Relaxed surfaces of SNa2O4 (Fddd)

Miller indices refer to the conventional cell with roughly a = 5.6 Å, b = 9.9 Å, c = 24.5 Å. A slab's termination, or an adsorbate's site, needn't be the most stable one. Unless it was free, the lattice is the bulk crystal's, which may come from another functional.

A (001) slab (8 Na, 16 O and 4 S atoms), relaxed in r2SCAN+rVV10:
28
Lattice="5.4739 0 0 2.7369 5.0582 0 0 0 25.7605" pbc="T T F"
O 3.577 1.045 7.402
O 6.003 1.484 7.402
S 4.79 1.265 8.211
Na 2.179 2.809 8.327
Na 4.663 4.778 8.327
O 5.031 0.052 9.059
O 4.548 2.477 9.059
O 2.29 0.063 10.561
O 1.815 2.466 10.561
Na 4.92 2.853 11.32
Na 7.397 4.734 11.32
S 2.053 1.265 11.403
O 0.849 1.056 12.238
O 3.256 1.473 12.238
O 4.955 3.585 13.523
O 7.362 4.002 13.523
Na 0.814 0.324 14.441
Na 3.291 2.205 14.441
S 6.158 3.794 14.358
O 6.396 2.592 15.199
O 5.921 4.995 15.199
O 3.663 2.581 16.702
O 3.179 5.006 16.702
Na 3.548 0.28 17.433
Na 6.031 2.249 17.433
S 3.421 3.794 17.549
O 2.208 3.574 18.358
O 4.634 4.013 18.358

A (011) slab (24 Na, 48 O and 12 S atoms), relaxed in r2SCAN+rVV10:
84
Lattice="5.4739 0 0 0 13.2046 0 0 0 28.2888" pbc="T T F"
Na 2.172 0.177 7.531
Na 0.565 6.78 7.531
O 3.562 6.201 7.986
O 4.649 12.803 7.986
O 3.693 1.78 8.255
O 4.518 8.383 8.255
O 0.62 1.445 8.583
Na 3.75 4.02 8.612
O 2.117 8.047 8.583
Na 4.46 10.623 8.612
O 0.675 4.897 8.651
O 2.062 11.499 8.651
S 4.753 0.858 8.759
S 3.458 7.461 8.759
S 0.842 4.572 10.08
S 1.894 11.174 10.08
O 4.485 0.622 10.208
O 3.726 7.224 10.208
O 2.052 3.733 10.26
O 0.685 10.336 10.26
Na 2.161 1.434 10.363
Na 0.576 8.036 10.363
O 5.092 3.867 10.541
O 3.118 10.47 10.541
O 1.022 5.805 10.896
O 1.715 12.407 10.896
Na 3.406 5.277 11.521
Na 4.805 11.879 11.521
Na 4.902 2.15 12.059
Na 3.309 8.753 12.059
O 2.012 1.583 12.719
O 0.725 8.185 12.719
O 3.283 3.584 13.133
O 4.927 10.186 13.133
Na 0.794 5.937 13.248
Na 1.942 12.539 13.248
O 4.91 0.224 13.308
O 0.841 3.608 13.307
O 3.3 6.826 13.308
O 1.896 10.21 13.307
S 2.076 2.822 13.534
S 0.661 9.424 13.534
S 3.398 6.508 14.755
S 4.813 13.11 14.755
O 2.173 2.503 14.981
Na 4.679 3.393 15.041
O 4.633 5.722 14.982
O 0.563 9.106 14.981
Na 3.531 9.995 15.041
O 3.578 12.324 14.982
O 2.19 5.746 15.155
O 0.547 12.348 15.155
O 4.749 1.144 15.57
O 3.462 7.746 15.57
Na 2.165 0.577 16.23
Na 0.572 7.179 16.23
Na 2.068 4.052 16.767
Na 0.669 10.655 16.767
O 4.452 3.525 17.393
O 3.759 10.127 17.393
O 0.382 5.462 17.748
O 2.355 12.064 17.748
Na 4.898 1.294 17.926
Na 3.312 7.896 17.926
O 3.422 5.596 18.029
O 4.789 12.198 18.029
O 1.748 2.106 18.081
O 0.989 8.708 18.081
S 4.631 4.758 18.209
S 3.579 11.36 18.209
S 2.016 1.869 19.53
S 0.721 8.471 19.53
O 4.799 4.433 19.638
O 3.412 11.035 19.638
O 3.357 1.283 19.706
Na 1.724 5.309 19.676
O 4.854 7.885 19.706
Na 1.013 11.911 19.676
O 0.956 0.947 20.033
O 1.781 7.549 20.033
O 1.912 3.129 20.302
O 0.825 9.731 20.302
Na 4.909 2.55 20.758
Na 3.302 9.152 20.758

A (010) slab (24 Na, 48 O and 12 S atoms), relaxed in r2SCAN+rVV10:
84
Lattice="5.4739 0 0 2.7369 12.1974 0 0 0 30.6698" pbc="T T F"
Na 3.661 7.722 7.515
Na 5.918 10.574 7.515
O 6.073 8.364 7.67
O 3.506 9.932 7.67
O 5.114 6.554 8.9
O 2.074 6.878 8.877
S 6.232 7.54 8.9
S 3.347 10.756 8.9
O 7.506 11.419 8.877
O 4.466 11.742 8.9
Na 1.831 1.551 9.969
Na 5.011 4.547 9.969
O 6.109 8.38 10.121
O 3.47 9.916 10.121
O 4.865 2.343 10.358
O 1.977 3.756 10.358
Na 3.553 7.583 10.602
Na 6.026 10.714 10.602
O 3.484 0.683 11.442
O 3.358 5.415 11.442
S 4.741 1.469 11.537
S 2.101 4.629 11.537
O 0.452 0.572 11.592
O 6.391 5.526 11.592
Na 6.303 7.648 12.437
Na 3.276 10.648 12.437
O 4.71 2.264 12.795
O 2.133 3.834 12.795
O 3.345 8.385 12.811
O 6.234 9.912 12.811
Na 2.053 1.549 13.145
Na 4.789 4.55 13.145
O 4.66 6.731 13.967
S 3.433 7.558 14.046
S 6.147 10.738 14.046
O 4.92 11.565 13.967
O 2.214 6.722 14.136
O 7.366 11.574 14.136
Na 4.699 1.523 15.011
Na 2.144 4.576 15.011
O 3.507 8.412 15.255
O 6.072 9.884 15.255
O 2.139 2.313 15.415
O 4.704 3.786 15.415
Na 6.067 7.621 15.659
Na 3.512 10.675 15.659
O 0.845 0.623 16.534
O 5.997 5.476 16.534
S 2.064 1.46 16.624
S 4.778 4.639 16.624
O 3.291 0.632 16.703
O 3.551 5.467 16.703
Na 3.421 7.648 17.525
Na 6.158 10.648 17.525
O 1.977 2.286 17.859
O 4.866 3.813 17.859
O 6.078 8.363 17.875
O 3.501 9.933 17.875
Na 4.935 1.549 18.233
Na 1.908 4.55 18.233
O 1.82 6.671 19.078
S 6.11 7.568 19.133
S 3.469 10.728 19.133
O 7.759 11.625 19.078
O 4.853 6.782 19.228
O 4.727 11.514 19.228
Na 2.185 1.484 20.068
Na 4.657 4.615 20.068
O 6.234 8.442 20.312
O 3.345 9.854 20.312
O 4.74 2.281 20.548
O 2.102 3.818 20.548
Na 3.2 7.65 20.701
Na 6.38 10.646 20.701
O 3.745 0.456 21.769
O 0.705 0.779 21.793
S 4.864 1.442 21.77
S 1.979 4.657 21.77
O 6.137 5.32 21.793
O 3.097 5.643 21.769
O 4.705 2.265 23
O 2.137 3.834 23
Na 2.292 1.623 23.155
Na 4.55 4.476 23.155

A (113) slab (24 Na, 48 O and 12 S atoms), relaxed in r2SCAN+rVV10:
84
Lattice="5.7512 0 0 -1.8437 14.1748 0 0 0 27.3954" pbc="T T F"
Na 0.844 12.519 7.569
O 2.6 7.353 7.962
O 2.754 11.316 7.954
Na -0.975 8.601 8.131
O -1.37 13.133 8.176
Na 1.482 5.094 8.444
O -0.633 10.867 8.376
O 3.384 3.817 8.586
S 3.971 11.79 8.648
O 3.442 0.044 8.795
Na 5.593 1.038 8.965
O 4.969 5.571 9.201
S 2.245 7.768 9.332
O 1.004 8.587 9.323
O -0.177 3.278 9.53
S 4.419 4.237 9.542
O 3.364 8.552 9.923
Na 1.407 10.79 10.022
O 3.695 11.803 10.109
S 3.029 0.142 10.207
O 1.989 6.563 10.164
O 1.839 1.019 10.333
O 0.825 12.982 10.758
O 3.815 4.25 10.912
Na -0.2 6.915 10.949
O 4.178 0.691 10.985
Na 1.707 3.178 11.017
Na 4.028 9.99 11.589
Na -1.442 13.53 11.551
O 0.613 4.889 12.15
O 0.202 8.732 12.243
Na 4.572 2.537 12.316
Na 2.735 6.002 12.253
O 1.844 10.492 12.418
O 2.526 8.235 12.882
O 0.636 1.172 13.046
S 1.399 9.196 12.987
O -1.017 11.666 12.982
Na 1.244 12.619 13.088
O 2.415 2.813 13.301
O 4.806 6.268 13.364
S 0.077 5.197 13.496
S 1.767 1.619 13.899
O 2.789 0.549 14.031
O 5.18 4.004 14.094
O 1.208 5.645 14.349
Na 4.507 8.372 14.307
O 1.017 9.326 14.414
S -1.399 11.796 14.409
O 3.225 12.757 14.514
O 3.907 10.499 14.977
Na 4.86 0.815 15.143
Na 3.022 4.28 15.079
O 1.231 1.927 15.246
O -0.202 12.26 15.152
Na 1.442 7.462 15.845
Na 1.723 11.002 15.807
Na 0.137 3.639 16.379
O 3.417 6.125 16.411
Na 0.2 14.077 16.447
O 3.78 2.567 16.484
O -0.825 8.009 16.638
O 0.005 5.797 17.062
O 5.606 0.254 17.231
S 4.566 6.675 17.189
O 2.056 9.188 17.286
Na 4.345 10.202 17.374
O 2.387 12.44 17.473
S 3.176 2.58 17.853
O 2.021 3.539 17.866
O -1.004 12.405 18.073
S 3.506 13.224 18.064
O 2.626 1.245 18.194
Na 2.002 5.779 18.43
O 4.153 6.773 18.6
S 1.78 9.202 18.748
O 4.211 2.999 18.81
Na 0.362 1.723 18.952
O 0.633 10.125 19.019
O 1.37 7.859 19.22
Na 0.975 12.391 19.265
O 2.997 9.676 19.442
O 3.151 13.639 19.434
Na -0.844 8.472 19.826

A (001) slab (16 Na, 32 O and 8 S atoms), relaxed in r2SCAN+rVV10 with the first 32 atoms held:
56
Lattice="5.4739 0 0 2.7369 5.0582 0 0 0 37.9578" pbc="T T F"
O 0.831 1.194 12.252
O 3.274 1.335 12.252
O 4.937 3.723 13.509
O 7.379 3.864 13.509
S 6.158 3.794 14.342
Na 0.75 0.338 14.41
Na 3.356 2.191 14.41
O 6.227 2.574 15.181
O 6.09 5.013 15.181
O 3.353 2.574 16.678
O 3.49 5.013 16.678
Na 3.356 0.338 17.449
Na 6.224 2.191 17.449
S 3.421 3.794 17.517
O 4.643 3.723 18.35
O 2.2 3.864 18.35
O 3.274 1.194 19.607
O 0.831 1.335 19.607
S 2.053 1.265 20.441
Na 4.724 2.867 20.509
Na 7.592 4.72 20.509
O 1.984 0.045 21.28
O 2.121 2.484 21.28
O 4.858 0.045 22.777
O 4.721 2.484 22.777
Na 2.118 2.867 23.548
Na 4.724 4.72 23.548
S 4.79 1.265 23.615
O 3.568 1.194 24.449
O 6.011 1.335 24.449
O 2.2 3.723 25.706
O 4.643 3.864 25.706
O 3.566 1.118 7.395
O 6.014 1.412 7.395
S 4.79 1.265 8.203
Na 2.153 2.811 8.324
Na 4.689 4.776 8.324
O 4.952 0.04 9.051
O 4.628 2.489 9.051
O 2.154 0.046 10.575
O 1.951 2.483 10.575
Na 4.865 2.865 11.33
Na 7.451 4.722 11.33
S 2.053 1.265 11.417
S 3.421 3.794 26.54
Na 3.496 0.336 26.628
Na 6.083 2.193 26.628
O 3.523 2.575 27.383
O 3.32 5.012 27.383
O 6.32 2.569 28.907
O 5.996 5.018 28.907
Na 0.785 0.282 29.634
Na 3.321 2.247 29.634
S 6.158 3.794 29.755
O 4.934 3.647 30.563
O 7.382 3.941 30.563

A (011) slab (40 Na, 80 O and 20 S atoms), relaxed in r2SCAN+rVV10 with the first 56 atoms held:
140
Lattice="5.4739 0 0 0 13.2046 0 0 0 37.6335" pbc="T T F"
S 3.421 6.5 14.752
S 4.79 13.102 14.752
O 2.121 2.522 14.984
Na 4.724 3.381 15.042
O 4.643 5.703 15.007
O 0.616 9.124 14.984
Na 3.487 9.983 15.042
O 3.568 12.305 15.007
O 2.2 5.757 15.137
O 0.537 12.359 15.137
O 4.721 1.139 15.558
O 3.49 7.742 15.558
Na 2.118 0.574 16.206
Na 0.619 7.176 16.206
Na 2.118 4.091 16.755
Na 0.619 10.693 16.755
O 4.721 3.525 17.404
O 3.49 10.128 17.404
O 0.537 5.51 17.825
O 2.2 12.113 17.825
Na 4.724 1.284 17.919
Na 3.487 7.886 17.919
O 2.121 2.143 17.977
O 3.568 5.564 17.954
O 0.616 8.745 17.977
O 4.643 12.167 17.954
S 4.79 4.767 18.209
S 3.421 11.37 18.209
S 2.053 1.835 19.425
S 0.684 8.437 19.425
O 0.831 1.038 19.679
O 4.858 4.46 19.657
Na 1.987 5.318 19.715
O 1.906 7.64 19.679
O 3.353 11.062 19.657
Na 0.75 11.921 19.715
O 3.274 1.092 19.809
O 4.937 7.694 19.809
O 1.984 3.077 20.23
O 0.753 9.679 20.23
Na 4.855 2.511 20.879
Na 3.356 9.114 20.879
Na 4.855 6.029 21.427
Na 3.356 12.631 21.427
O 1.984 5.463 22.076
O 0.753 12.065 22.076
O 4.937 0.846 22.497
O 3.274 7.448 22.497
O 1.906 0.9 22.627
Na 1.987 3.221 22.591
O 4.858 4.08 22.649
O 0.831 7.502 22.627
Na 0.75 9.824 22.591
O 3.353 10.683 22.649
S 0.684 0.103 22.881
S 2.053 6.705 22.881
Na 2.175 0.177 7.536
Na 0.562 6.779 7.536
O 3.558 6.198 7.994
O 4.653 12.8 7.994
O 3.696 1.776 8.265
O 4.515 8.379 8.265
O 0.624 1.442 8.592
Na 3.746 4.017 8.608
O 0.675 4.89 8.646
O 2.113 8.044 8.592
Na 4.465 10.619 8.608
O 2.062 11.492 8.646
S 4.757 0.855 8.767
S 3.453 7.457 8.767
S 0.838 4.57 10.076
S 1.899 11.172 10.076
O 4.49 0.616 10.216
O 3.721 7.218 10.216
O 2.048 3.733 10.261
O 0.689 10.335 10.261
Na 2.168 1.435 10.366
Na 0.569 8.037 10.366
O 5.088 3.863 10.534
O 3.123 10.465 10.534
O 1.013 5.805 10.889
O 1.724 12.407 10.889
Na 3.404 5.259 11.524
Na 4.807 11.861 11.524
Na 4.918 2.142 12.058
Na 3.293 8.744 12.058
O 1.974 1.584 12.727
O 0.763 8.187 12.727
O 3.298 3.554 13.145
O 4.912 10.156 13.145
Na 0.781 5.947 13.241
Na 1.956 12.549 13.241
O 4.856 0.206 13.301
O 0.853 3.642 13.276
O 3.354 6.808 13.301
O 1.884 10.244 13.276
S 2.064 2.829 13.533
S 0.673 9.431 13.533
S 4.801 3.774 24.101
S 3.41 10.376 24.101
O 2.119 6.396 24.332
O 0.618 12.999 24.332
Na 3.518 0.656 24.393
O 3.589 2.961 24.357
Na 4.693 7.258 24.393
O 4.621 9.563 24.357
O 0.561 3.049 24.488
O 2.175 9.651 24.488
O 4.711 5.018 24.907
O 3.5 11.62 24.907
Na 2.181 4.46 25.575
Na 0.556 11.062 25.575
Na 0.667 1.343 26.11
Na 2.07 7.946 26.11
O 3.75 0.797 26.745
O 4.461 7.4 26.745
O 2.351 2.739 27.099
O 0.386 9.342 27.099
Na 4.905 5.167 27.268
Na 3.306 11.769 27.268
O 4.785 2.869 27.373
O 1.753 5.987 27.418
O 3.426 9.472 27.373
O 0.984 12.589 27.418
S 3.575 2.033 27.557
S 4.636 8.635 27.557
S 2.02 5.747 28.866
S 0.717 12.35 28.866
O 3.412 1.712 28.988
Na 1.009 2.585 29.025
O 3.361 5.16 29.042
O 4.799 8.315 28.988
Na 1.728 9.188 29.025
O 4.85 11.763 29.042
O 0.959 4.826 29.369
O 1.778 11.428 29.369
O 0.821 0.404 29.64
O 1.916 7.007 29.64
Na 4.912 6.426 30.097
Na 3.299 13.028 30.097

A (001) slab (16 Na, 32 O and 8 S atoms), relaxed in r2SCAN+rVV10 with the first 32 atoms held:
56
Lattice="5.4739 0 0 2.7369 5.0582 0 0 0 37.718" pbc="T T F"
O 1.984 0.045 12.012
O 2.121 2.484 12.012
O 4.858 0.045 13.509
O 4.721 2.484 13.509
S 4.79 1.265 14.347
Na 2.118 2.867 14.28
Na 4.724 4.72 14.28
O 3.568 1.194 15.181
O 6.011 1.335 15.181
O 2.2 3.723 16.438
O 4.643 3.864 16.438
Na 3.487 0.338 17.34
Na 6.093 2.191 17.34
S 3.421 3.794 17.272
O 3.49 2.574 18.111
O 3.353 5.013 18.111
O 6.09 2.574 19.607
O 6.227 5.013 19.607
Na 0.619 0.338 20.378
Na 3.487 2.191 20.378
S 6.158 3.794 20.446
O 7.379 3.723 21.28
O 4.937 3.864 21.28
O 6.011 1.194 22.537
O 3.568 1.335 22.537
S 4.79 1.265 23.371
Na 1.987 2.867 23.438
Na 4.855 4.72 23.438
O 4.721 0.045 24.209
O 4.858 2.484 24.209
O 2.121 0.045 25.706
O 1.984 2.484 25.706
O 3.205 2.579 7.355
O 3.637 5.008 7.355
Na 3.28 0.373 8.175
Na 6.299 2.156 8.175
S 3.421 3.794 8.173
O 4.639 3.604 9.016
O 2.204 3.983 9.016
O 3.271 1.194 10.333
O 0.834 1.336 10.333
S 2.053 1.265 11.173
Na 4.721 2.868 11.221
Na 7.595 4.719 11.221
S 2.053 1.265 26.545
Na 4.858 2.868 26.497
Na 7.458 4.719 26.497
O 0.834 1.194 27.385
O 3.271 1.336 27.385
O 4.941 3.604 28.702
O 7.375 3.983 28.702
Na 0.825 0.373 29.543
Na 3.28 2.156 29.543
S 6.158 3.794 29.545
O 6.374 2.579 30.363
O 5.942 5.008 30.363
